Relaxed point defects in Mg2SnO4 (P4122)

Each is one defect in a periodic cell, named by the atoms that it adds and removes. Nearby atoms may have rearranged, and its site needn't be the most stable one. Unless it was free, the lattice is the bulk crystal's, which may come from another functional.

One Sn vacancy (Mg32O64Sn15, charge -4), loosely relaxed in r2SCAN:
111
Lattice="6.1131 6.1131 -8.635 6.1131 -6.1131 -8.635 -6.1131 6.1131 -8.635" pbc="T T T"
Mg 4.691 6.121 -23.754
O 6.027 4.556 -23.645
O 4.563 3.195 -21.673
O 4.557 6.028 -21.661
Mg 6.109 4.695 -21.585
O 7.663 3.193 -21.504
Mg 4.571 7.644 -20.521
O 2.95 4.608 -19.504
O 6.202 4.595 -19.521
O 6.207 1.544 -19.417
O 9.038 1.569 -19.371
Sn 7.538 3.063 -19.416
O 2.924 7.665 -19.351
Sn 1.505 2.995 -19.312
Mg 4.59 4.567 -18.343
O 7.685 0.105 -17.377
O 7.715 2.955 -17.368
Mg 5.936 1.385 -17.317
Sn 9.167 1.459 -17.273
O 1.303 3.066 -17.33
O 1.534 6.204 -17.335
Sn 3.055 7.536 -17.269
O 1.551 8.999 -17.347
O 10.652 0.107 -17.164
Mg 0.176 1.385 -17.224
O 4.81 3.066 -17.21
O 4.578 6.204 -17.207
Mg 1.522 4.568 -16.199
Mg 7.582 4.558 -16.182
Mg 4.598 0.046 -15.223
O 6.061 1.541 -15.174
O 9.301 1.569 -15.172
Sn 4.607 2.998 -15.23
O -0.084 7.662 -15.177
O 3.187 7.665 -15.19
O -0.096 1.544 -15.125
Sn -1.425 3.065 -15.125
Mg -1.43 6.115 -15.104
Mg 4.695 6.091 -15.111
Sn -1.446 9.181 -15.104
O 6.049 -1.58 -14.957
O 9.28 -1.553 -15.042
O -0.09 4.596 -15.021
O 3.161 4.608 -15.037
O 6.006 4.564 -15.018
O 3.267 1.545 -14.924
Mg 1.577 1.532 -14.071
Mg 7.626 1.534 -14.05
Mg 1.54 7.645 -14.02
O 4.528 -2.952 -13.026
O 4.59 -0.119 -12.966
O -1.553 3.192 -13.037
O 4.572 3.233 -13.028
Mg 0.002 4.695 -12.957
Sn 3.08 4.669 -12.966
Mg 6.102 4.672 -12.985
O -1.538 6.034 -13.035
O 4.558 6.06 -13.029
O 7.652 -2.88 -12.878
Sn 3.066 -1.428 -12.946
Mg 6.123 -1.442 -12.922
Sn 9.143 -1.446 -12.939
O 1.538 -0.079 -12.872
O 7.667 -0.053 -12.878
O 1.548 3.194 -12.868
O 7.697 3.161 -12.881
O 1.554 6.028 -12.88
Mg 4.583 1.556 -11.943
Mg -1.579 7.645 -11.837
O -3.269 7.657 -10.984
O 6.219 -1.55 -10.889
O 2.931 -1.546 -10.862
O -3.167 4.51 -10.903
O 6.174 4.534 -10.949
O 0.084 4.556 -10.897
O 2.944 4.56 -10.864
Mg 1.429 0.002 -10.802
Mg 7.53 -0.023 -10.796
Sn 1.445 3.069 -10.801
Sn 7.538 3.068 -10.797
Mg 1.421 6.121 -10.787
O 6.163 -4.573 -10.732
O 0.083 1.548 -10.73
O 6.184 1.54 -10.73
O 2.928 1.558 -10.716
Mg -4.6 6.159 -10.683
Mg 4.643 -1.557 -9.724
Mg -1.545 4.594 -9.708
Mg 4.672 4.651 -9.697
O -4.838 5.946 -8.781
O 1.542 0.086 -8.706
O 1.549 2.934 -8.715
O 4.57 0.086 -8.566
Mg -0.005 1.427 -8.63
Sn 3.056 1.442 -8.635
Mg 6.117 1.426 -8.642
O -1.552 2.886 -8.56
O 4.563 2.933 -8.556
O 4.51 -3.161 -8.538
O -1.275 5.945 -8.489
Mg -4.571 4.594 -7.564
Mg 1.439 4.65 -7.574
O 3.184 1.558 -6.555
O -0.072 1.54 -6.542
Sn -1.428 3.066 -6.473
O 3.181 -1.547 -6.409
O -2.948 4.511 -6.37
Mg 1.529 1.556 -5.328
Sn 3.046 -1.426 -4.327
O 1.522 -0.119 -4.304
Mg -1.514 1.534 -3.224

One interstitial Mg atom (Mg33O64Sn16, charge +2), loosely relaxed in r2SCAN:
113
Lattice="6.1131 6.1131 -8.635 6.1131 -6.1131 -8.635 -6.1131 6.1131 -8.635" pbc="T T T"
O 6.047 4.595 -23.654
Mg 4.706 6.125 -23.735
O 4.587 3.211 -21.659
Mg 6.218 4.647 -21.625
Sn 3.077 4.654 -21.577
O 7.726 3.157 -21.513
O 4.606 6.029 -21.39
O 6.33 4.587 -19.575
O 6.215 1.525 -19.35
Sn 7.579 3.028 -19.422
O 3.024 4.612 -19.432
O 9.05 1.519 -19.337
O 2.917 1.556 -19.294
Mg 4.845 5.702 -19.284
O 2.972 7.65 -19.328
Mg 3.427 4.446 -17.428
O 1.527 0.1 -17.287
O 7.659 0.051 -17.332
Mg 6.126 1.414 -17.265
Sn 9.162 1.407 -17.258
O 7.687 2.901 -17.339
O 1.746 3.099 -17.315
O 1.661 6.098 -17.307
O 4.535 6.127 -17.32
Mg 0.005 7.514 -17.253
O 1.556 9.021 -17.33
O 4.597 0.034 -17.175
O 10.676 0.062 -17.173
Sn 3.087 1.369 -17.218
Sn 3.062 7.598 -17.237
O 4.556 2.864 -17.112
Mg 7.599 4.569 -16.21
Mg 1.34 4.625 -16.002
O 6.074 1.491 -15.155
O 9.315 1.532 -15.15
O 3.227 7.629 -15.186
O -0.062 7.652 -15.182
Mg 4.738 -0.046 -15.092
O 3.21 1.506 -15.146
O -0.1 1.588 -15.148
Sn -1.507 3.086 -15.108
O 3.187 4.536 -15.136
Mg 4.713 6.099 -15.061
Mg -1.485 6.154 -15.071
Sn -1.409 9.178 -15.108
O 6.088 -1.585 -15.012
O 9.339 -1.519 -15
Sn 4.725 2.98 -15.044
O 6.014 4.547 -15.011
O -0.2 4.618 -14.963
Mg 1.541 1.511 -14.029
Mg 7.66 1.518 -14.006
Mg 1.552 7.636 -14.021
O 4.617 -2.958 -13.016
O 4.62 -0.105 -13.004
O 4.532 3.176 -13.005
O -1.597 3.294 -13.049
Sn 3.034 4.658 -12.952
O 4.541 6.012 -13.014
O -1.599 6.097 -12.985
Sn 3.112 -1.469 -12.946
Mg 6.148 -1.436 -12.93
O 1.613 -0.096 -12.902
O 1.529 3.171 -12.88
Mg -0.059 4.738 -12.92
Mg 6.091 4.688 -12.919
O 1.528 6.007 -12.903
O 7.715 -2.935 -12.828
O 7.703 -0.094 -12.848
O 7.663 3.185 -12.849
Mg -1.574 1.766 -11.955
Mg 4.593 1.505 -11.852
Mg 4.588 7.622 -11.842
Mg -1.528 7.694 -11.819
O 2.991 -1.594 -10.873
O 0.056 4.514 -10.867
O 2.895 4.524 -10.876
Sn 7.556 -3.078 -10.77
O 6.244 -1.548 -10.83
Mg 1.577 -0.035 -10.814
Mg 7.546 0.005 -10.795
Sn 1.413 3.011 -10.801
Sn 7.53 3.065 -10.782
O -3.204 4.551 -10.846
O 6.175 4.567 -10.836
Mg 1.423 6.083 -10.778
O 0 1.422 -10.739
O 2.921 1.544 -10.716
O 6.217 1.522 -10.692
O 6.192 -4.557 -10.648
Mg 4.603 -1.548 -9.699
Mg -1.53 4.564 -9.698
Mg 4.551 4.574 -9.709
O 1.559 0.071 -8.723
O 1.542 2.895 -8.728
Mg 6.079 -4.717 -8.593
Mg 0.039 1.406 -8.601
Sn 3.07 1.425 -8.625
O 4.57 -3.2 -8.535
O 4.587 0.071 -8.548
O -1.519 2.89 -8.545
O 4.556 2.923 -8.545
Mg 1.558 4.564 -7.553
Mg -4.561 4.576 -7.523
O -0.061 1.495 -6.552
O 3.188 1.587 -6.546
Sn -1.387 3.032 -6.451
O 3.12 -1.527 -6.388
O -2.881 4.515 -6.395
Mg 1.543 1.53 -5.383
Sn 3.007 -1.372 -4.31
O 1.487 -0.05 -4.2
Mg 1.4 -0.003 -2.114

Mg in place of one Sn atom (Mg33O64Sn15, charge -1, atomic moments summing to 0.8 μB), loosely relaxed in r2SCAN:
112
Lattice="6.1131 6.1131 -8.635 6.1131 -6.1131 -8.635 -6.1131 6.1131 -8.635" pbc="T T T"
O 6.039 4.567 -23.683
Mg 4.697 6.115 -23.75
O 4.56 3.191 -21.674
O 4.569 6.035 -21.67
Mg 6.113 4.695 -21.59
O 7.668 3.186 -21.507
Mg 4.577 7.639 -20.514
O 2.937 4.591 -19.518
O 6.194 4.573 -19.506
O 6.187 1.538 -19.37
O 2.912 1.565 -19.366
O 9.035 1.552 -19.351
Sn 7.538 3.054 -19.428
O 2.922 7.668 -19.352
Mg 4.579 4.558 -18.337
O 7.68 2.926 -17.355
O 1.558 9.027 -17.354
O 7.63 0.086 -17.344
Sn 9.167 1.43 -17.275
Mg 0.076 1.467 -17.257
Mg 6.036 1.467 -17.289
Mg 3.056 1.569 -17.273
O 1.504 2.956 -17.346
O 1.538 6.193 -17.345
Sn 3.056 7.532 -17.27
O 4.494 0.024 -17.197
O 10.706 0.087 -17.2
O 4.608 2.955 -17.2
O 4.573 6.192 -17.201
Mg 1.532 4.559 -16.21
Mg 7.62 4.574 -16.189
O -0.077 1.539 -15.176
O 6.026 1.528 -15.202
O 3.199 1.566 -15.18
O 9.303 1.552 -15.196
Sn 4.634 3.038 -15.159
O -0.077 7.657 -15.186
O 3.189 7.668 -15.191
Mg 4.613 0.033 -15.129
Sn -1.426 3.057 -15.117
Mg -1.421 6.112 -15.111
Mg 4.692 6.103 -15.11
Sn -1.434 9.169 -15.111
O 3.184 -1.581 -15.015
O 9.302 -1.554 -15.043
O 6.014 -1.535 -15.05
O -0.081 4.574 -15.04
O 3.174 4.59 -15.027
O 6.02 4.557 -15.032
Mg 1.576 1.535 -14.067
Mg 7.625 1.53 -14.056
Mg 1.534 7.639 -14.03
O 4.556 -2.934 -13.027
Mg 6.116 -1.426 -12.951
Sn 9.165 -1.434 -12.953
O 4.568 -0.088 -13.012
O -1.558 3.184 -13.038
O 4.555 3.203 -13.034
Mg -0.003 4.695 -12.957
Sn 3.058 4.681 -12.956
Mg 6.108 4.687 -12.96
O -1.55 6.035 -13.025
O 4.567 6.042 -13.016
O 7.668 -2.911 -12.878
Sn 3.06 -1.438 -12.942
O 1.548 -0.078 -12.886
O 7.658 -0.07 -12.895
O 1.55 3.191 -12.871
O 7.669 3.179 -12.884
O 1.54 6.034 -12.875
Mg 4.575 1.54 -11.894
Mg -1.578 7.648 -11.844
O 2.926 -1.56 -10.866
O 6.203 -1.556 -10.879
O -3.185 4.532 -10.896
O 0.072 4.567 -10.863
O 2.922 4.559 -10.866
O 6.209 4.579 -10.861
Sn 7.59 -3.075 -10.752
Mg 1.419 -0.001 -10.799
Mg 7.531 -0.011 -10.802
Sn 1.432 3.057 -10.798
Sn 7.541 3.052 -10.803
Mg 1.414 6.116 -10.796
O 6.198 -4.586 -10.709
O 0.076 1.544 -10.725
O 6.184 1.542 -10.731
O 2.922 1.555 -10.716
Mg 4.604 -1.541 -9.722
Mg -1.557 4.56 -9.731
Mg 4.594 4.589 -9.721
O 1.542 0.078 -8.707
O 1.554 2.925 -8.716
O -4.497 6.137 -8.713
O 4.544 -3.189 -8.554
O 4.569 0.077 -8.568
Mg -0.004 1.419 -8.634
Sn 3.056 1.431 -8.637
Mg 6.115 1.419 -8.641
O -1.559 2.914 -8.557
O 4.558 2.925 -8.559
Mg 1.517 4.588 -7.553
Mg -4.558 4.559 -7.545
O 3.19 1.554 -6.559
O -0.073 1.542 -6.544
Sn -1.431 3.051 -6.472
O 3.185 -1.56 -6.41
Mg 1.536 1.539 -5.381
Sn 3.052 -1.437 -4.334
O 1.543 -0.089 -4.263
Mg -1.514 1.529 -3.222
Mg 1.497 0.033 -2.146
